Relaxed structures from a DFT study of the etch step (*Si)SiH(OH)2 + H2O(g) → *SiH + SiH(OH)3(g) (H2O breaking the last Si-Si back bond) on Si(111), with one H on each top Si atom

They can include metastable forms and reference structures, such as a clean host or a free molecule. Learned potentials proposed many of the starting structures, and made any amorphous part.

A slab (20 H, 2 O and 55 Si atoms), relaxed in r2SCAN+rVV10 with the first 27 atoms held:
77
Lattice="11.531 0 0 -5.7655 9.9861 0 0 0 27.5" pbc="T T F"
H 1.922 1.11 6
H 5.765 1.11 6
H 9.609 1.11 6
H 0 4.438 6
H 3.844 4.438 6
H 7.687 4.438 6
H -1.922 7.767 6
H 1.922 7.767 6
H 5.766 7.767 6
Si 1.922 1.11 7.496
Si 5.765 1.11 7.496
Si 9.609 1.11 7.496
Si 0 4.438 7.496
Si 3.844 4.438 7.496
Si 7.687 4.438 7.496
Si -1.922 7.767 7.496
Si 1.922 7.767 7.496
Si 5.766 7.767 7.496
Si 0 0 8.28
Si 3.844 0 8.28
Si 7.687 0 8.28
Si -1.922 3.329 8.28
Si 1.922 3.329 8.28
Si 5.766 3.329 8.28
Si -3.844 6.657 8.28
Si 0 6.657 8.28
Si 3.844 6.657 8.28
Si -0.001 0.001 10.63
Si 3.844 0.001 10.627
Si 7.687 0.002 10.63
Si 1.924 3.328 10.631
Si 5.766 3.327 10.632
Si 9.608 3.327 10.63
Si -3.843 6.657 10.629
Si 0 6.656 10.626
Si 3.844 6.657 10.63
Si 0.001 2.22 11.417
Si 3.845 2.217 11.422
Si 7.687 2.219 11.424
Si -1.92 5.547 11.411
Si 1.921 5.548 11.415
Si 5.767 5.548 11.417
Si -3.842 8.877 11.412
Si 0 8.875 11.408
Si 3.843 8.876 11.417
Si 0.001 2.22 13.769
Si 3.849 2.218 13.775
Si 7.685 2.219 13.779
Si -1.923 5.546 13.76
Si 1.923 5.549 13.765
Si 5.764 5.537 13.77
Si -3.835 8.88 13.763
Si 0 8.878 13.754
Si 3.837 8.879 13.77
Si 1.923 1.111 14.531
Si 5.768 1.1 14.54
Si 9.612 1.111 14.534
Si 0 4.44 14.528
Si 3.837 4.436 14.544
Si 7.692 4.439 14.539
Si -1.916 7.764 14.523
Si 1.915 7.767 14.531
Si 5.769 7.768 14.506
H 1.92 1.104 16.027
H 5.772 1.061 16.032
H 9.616 1.107 16.03
H -0.007 4.442 16.023
H 7.711 4.457 16.032
H -1.915 7.766 16.019
H 1.904 7.778 16.025
H 5.79 7.785 16.01
Si 3.853 4.506 16.886
H 4.609 6.628 17.056
O 5.147 3.578 17.298
O 3.95 6.046 17.447
H 2.614 3.987 17.515
H 5.289 3.383 18.228

A slab (22 H, 3 O and 55 Si atoms), relaxed in r2SCAN+rVV10 with the first 27 atoms held:
80
Lattice="11.531 0 0 -5.7655 9.9861 0 0 0 27.5" pbc="T T F"
H 1.922 1.11 6
H 5.765 1.11 6
H 9.609 1.11 6
H 0 4.438 6
H 3.844 4.438 6
H 7.687 4.438 6
H -1.922 7.767 6
H 1.922 7.767 6
H 5.766 7.767 6
Si 1.922 1.11 7.496
Si 5.765 1.11 7.496
Si 9.609 1.11 7.496
Si 0 4.438 7.496
Si 3.844 4.438 7.496
Si 7.687 4.438 7.496
Si -1.922 7.767 7.496
Si 1.922 7.767 7.496
Si 5.766 7.767 7.496
Si 0 0 8.28
Si 3.844 0 8.28
Si 7.687 0 8.28
Si -1.922 3.329 8.28
Si 1.922 3.329 8.28
Si 5.766 3.329 8.28
Si -3.844 6.657 8.28
Si 0 6.657 8.28
Si 3.844 6.657 8.28
Si 3.844 0.001 10.628
Si 7.689 0.001 10.63
Si 11.53 -0.001 10.629
Si 1.925 3.327 10.631
Si 5.765 3.328 10.632
Si 9.608 3.328 10.63
Si 0 6.656 10.627
Si 3.846 6.657 10.63
Si 7.687 6.655 10.627
Si 0.001 2.219 11.414
Si 3.846 2.216 11.426
Si 7.687 2.219 11.421
Si -1.921 5.548 11.415
Si 1.921 5.548 11.411
Si 5.768 5.547 11.42
Si -3.842 8.874 11.408
Si 0.001 8.875 11.409
Si 3.844 8.875 11.419
Si -0.002 2.214 13.766
Si 3.848 2.226 13.782
Si 7.688 2.222 13.775
Si -1.93 5.549 13.767
Si 1.936 5.546 13.76
Si 5.763 5.543 13.771
Si -3.845 8.871 13.755
Si 0.003 8.877 13.756
Si 3.846 8.875 13.771
Si 1.922 1.103 14.518
Si 5.771 1.104 14.532
Si 9.608 1.108 14.535
Si 0.003 4.441 14.506
Si 7.685 4.439 14.546
Si -1.919 7.771 14.52
Si 1.921 7.765 14.526
Si 5.768 7.764 14.531
Si 3.847 4.442 14.561
H 1.894 1.075 16.015
H 5.785 1.069 16.026
H 9.616 1.109 16.03
H -0.01 4.445 16.01
H 7.699 4.445 16.038
H -1.92 7.781 16.018
H 1.911 7.764 16.022
H 5.781 7.777 16.026
Si 3.839 4.458 16.917
H 1.614 3.99 17.088
H 3.928 5.857 17.408
O 5.09 3.621 17.523
O 2.459 3.714 17.458
H 3.733 0.506 17.659
H 4.896 2.688 17.742
H 3.028 1.814 18.043
O 3.827 1.292 18.203

A slab (22 H, 3 O and 55 Si atoms), relaxed in r2SCAN+rVV10 with the first 27 atoms held:
80
Lattice="11.531 0 0 -5.7655 9.9861 0 0 0 27.5" pbc="T T F"
H 1.922 1.11 6
H 5.765 1.11 6
H 9.609 1.11 6
H 0 4.438 6
H 3.844 4.438 6
H 7.687 4.438 6
H -1.922 7.767 6
H 1.922 7.767 6
H 5.766 7.767 6
Si 1.922 1.11 7.496
Si 5.765 1.11 7.496
Si 9.609 1.11 7.496
Si 0 4.438 7.496
Si 3.844 4.438 7.496
Si 7.687 4.438 7.496
Si -1.922 7.767 7.496
Si 1.922 7.767 7.496
Si 5.766 7.767 7.496
Si 0 0 8.28
Si 3.844 0 8.28
Si 7.687 0 8.28
Si -1.922 3.329 8.28
Si 1.922 3.329 8.28
Si 5.766 3.329 8.28
Si -3.844 6.657 8.28
Si 0 6.657 8.28
Si 3.844 6.657 8.28
Si -0.002 0.001 10.63
Si 3.846 0.002 10.627
Si 7.69 0.002 10.63
Si -1.922 3.33 10.63
Si 1.925 3.329 10.631
Si 5.765 3.329 10.632
Si 0 6.655 10.626
Si 3.843 6.656 10.631
Si 7.685 6.655 10.629
Si 0.002 2.221 11.415
Si 3.846 2.217 11.424
Si 7.689 2.221 11.419
Si -1.922 5.549 11.416
Si 1.92 5.549 11.417
Si 5.765 5.548 11.422
Si -3.842 8.877 11.406
Si 0.002 8.873 11.405
Si 3.844 8.875 11.42
Si -0.004 2.226 13.767
Si 3.854 2.232 13.779
Si 7.692 2.223 13.771
Si -1.925 5.545 13.768
Si 1.93 5.544 13.766
Si 5.755 5.534 13.775
Si -3.838 8.876 13.756
Si 0.008 8.876 13.751
Si 3.839 8.877 13.774
Si 1.924 1.112 14.508
Si 5.776 1.102 14.523
Si 9.611 1.11 14.535
Si 0.002 4.445 14.531
Si 7.685 4.44 14.543
Si -1.913 7.77 14.517
Si 1.919 7.761 14.533
Si 5.771 7.765 14.511
Si 3.836 4.44 14.576
H 1.893 1.099 16.011
H 5.809 1.062 16.015
H 9.615 1.112 16.03
H -0.012 4.441 16.025
H 7.691 4.443 16.037
H -1.917 7.786 16.017
H 1.905 7.772 16.028
H 5.804 7.796 16.013
Si 3.809 4.426 16.935
H 4.844 6.426 17.133
H 3.222 0.671 17.44
H 2.455 4.072 17.432
O 4.926 3.368 17.464
O 4.094 5.941 17.487
H 4.621 2.479 17.733
H 4.542 0.145 17.996
O 3.912 0.866 18.085

A slab (22 H, 3 O and 55 Si atoms), relaxed in r2SCAN+rVV10 with the first 27 atoms held:
80
Lattice="11.531 0 0 -5.7655 9.9861 0 0 0 27.5" pbc="T T F"
H 1.922 1.11 6
H 5.765 1.11 6
H 9.609 1.11 6
H 0 4.438 6
H 3.844 4.438 6
H 7.687 4.438 6
H -1.922 7.767 6
H 1.922 7.767 6
H 5.766 7.767 6
Si 1.922 1.11 7.496
Si 5.765 1.11 7.496
Si 9.609 1.11 7.496
Si 0 4.438 7.496
Si 3.844 4.438 7.496
Si 7.687 4.438 7.496
Si -1.922 7.767 7.496
Si 1.922 7.767 7.496
Si 5.766 7.767 7.496
Si 0 0 8.28
Si 3.844 0 8.28
Si 7.687 0 8.28
Si -1.922 3.329 8.28
Si 1.922 3.329 8.28
Si 5.766 3.329 8.28
Si -3.844 6.657 8.28
Si 0 6.657 8.28
Si 3.844 6.657 8.28
Si 3.842 0.002 10.625
Si 7.69 -0.001 10.63
Si 11.53 0 10.63
Si -1.921 3.327 10.63
Si 1.923 3.33 10.632
Si 5.765 3.329 10.631
Si -3.844 6.657 10.628
Si 0.002 6.656 10.627
Si 3.844 6.657 10.632
Si 0.002 2.219 11.419
Si 3.845 2.217 11.417
Si 7.687 2.218 11.417
Si -1.921 5.547 11.411
Si 1.922 5.549 11.422
Si 5.767 5.549 11.419
Si -3.842 8.877 11.41
Si -0.002 8.877 11.403
Si 3.845 8.875 11.425
Si 0.001 8.877 13.748
Si 0.004 2.218 13.773
Si 3.846 2.222 13.768
Si 7.687 2.212 13.77
Si -1.915 5.55 13.762
Si 1.934 5.544 13.775
Si 5.751 5.547 13.772
Si -3.847 8.875 13.758
Si 3.849 8.873 13.781
Si 1.928 1.105 14.529
Si 5.763 1.102 14.529
Si 9.612 1.109 14.534
Si 0.006 4.439 14.529
Si 7.688 4.44 14.509
Si -1.92 7.771 14.516
Si 1.916 7.769 14.524
Si 5.774 7.764 14.544
Si 3.844 4.426 14.563
H 1.925 1.097 16.025
H 5.77 1.083 16.024
H 9.607 1.111 16.031
H -0.006 4.443 16.027
H 7.715 4.446 16.012
H -1.915 7.77 16.014
H 1.874 7.805 16.018
H 5.808 7.778 16.035
Si 3.88 4.51 16.912
H 6.076 4.043 17.111
O 3.819 6.096 17.279
H 2.754 3.764 17.528
O 5.23 3.769 17.479
H 3.123 6.44 17.872
H 1.028 7.253 18.228
O 1.804 7.19 18.793
H 2.032 8.102 18.999

A slab (22 H, 3 O and 55 Si atoms), relaxed in r2SCAN+rVV10 with the first 27 atoms held:
80
Lattice="11.531 0 0 -5.7655 9.9861 0 0 0 27.5" pbc="T T F"
H 1.922 1.11 6
H 5.765 1.11 6
H 9.609 1.11 6
H 0 4.438 6
H 3.844 4.438 6
H 7.687 4.438 6
H -1.922 7.767 6
H 1.922 7.767 6
H 5.766 7.767 6
Si 1.922 1.11 7.496
Si 5.765 1.11 7.496
Si 9.609 1.11 7.496
Si 0 4.438 7.496
Si 3.844 4.438 7.496
Si 7.687 4.438 7.496
Si -1.922 7.767 7.496
Si 1.922 7.767 7.496
Si 5.766 7.767 7.496
Si 0 0 8.28
Si 3.844 0 8.28
Si 7.687 0 8.28
Si -1.922 3.329 8.28
Si 1.922 3.329 8.28
Si 5.766 3.329 8.28
Si -3.844 6.657 8.28
Si 0 6.657 8.28
Si 3.844 6.657 8.28
Si 0.001 0 10.63
Si 3.845 0.001 10.63
Si -1.919 3.331 10.627
Si 1.926 3.327 10.631
Si 5.762 3.326 10.63
Si -3.843 6.659 10.63
Si 0 6.656 10.629
Si 3.841 6.657 10.63
Si 1.921 9.984 10.628
Si 0.001 2.22 11.413
Si 3.845 2.215 11.43
Si 7.691 2.22 11.405
Si -1.922 5.548 11.418
Si 1.921 5.547 11.418
Si 5.766 5.547 11.41
Si -3.841 8.878 11.418
Si 0 8.873 11.415
Si 3.844 8.876 11.416
Si 0.006 2.219 13.761
Si 3.848 2.213 13.787
Si 7.69 2.212 13.751
Si 1.925 5.548 13.77
Si 5.756 5.541 13.761
Si -1.917 5.555 13.772
Si -3.832 8.885 13.77
Si 0.002 8.872 13.765
Si 3.836 8.879 13.769
Si 1.918 1.113 14.548
Si 5.78 1.101 14.53
Si 9.614 1.114 14.525
Si 0.002 4.435 14.531
Si 7.687 4.433 14.509
Si -1.918 7.771 14.545
Si 1.92 7.765 14.537
Si 5.771 7.77 14.502
Si 3.839 4.433 14.552
H 1.891 1.114 16.039
H 5.848 1.085 16.018
H 9.607 1.118 16.021
H -0.002 4.431 16.026
H 7.672 4.423 16.013
H -1.917 7.768 16.038
H 1.917 7.771 16.031
H 5.786 7.778 16.007
Si 3.877 4.479 16.904
H 4.636 6.615 16.965
H 5.934 3.53 17.117
O 4.057 6.014 17.444
O 5.043 3.449 17.471
H 2.639 3.967 17.526
O 3.997 0.747 17.784
H 4.4 1.627 17.791
H 3.658 0.626 18.675

A molecule (4 H, 3 O and 1 Si atoms), relaxed in r2SCAN+rVV10:
8
pbc="F F F"
Si -0.101 -0.103 -0.311
H -0.885 -0.288 -1.544
O 0.133 -1.613 0.248
H 0.775 -1.736 0.95
O -0.879 0.895 0.729
H -1.79 0.698 0.95
O 1.35 0.597 -0.562
H 1.395 1.549 -0.461
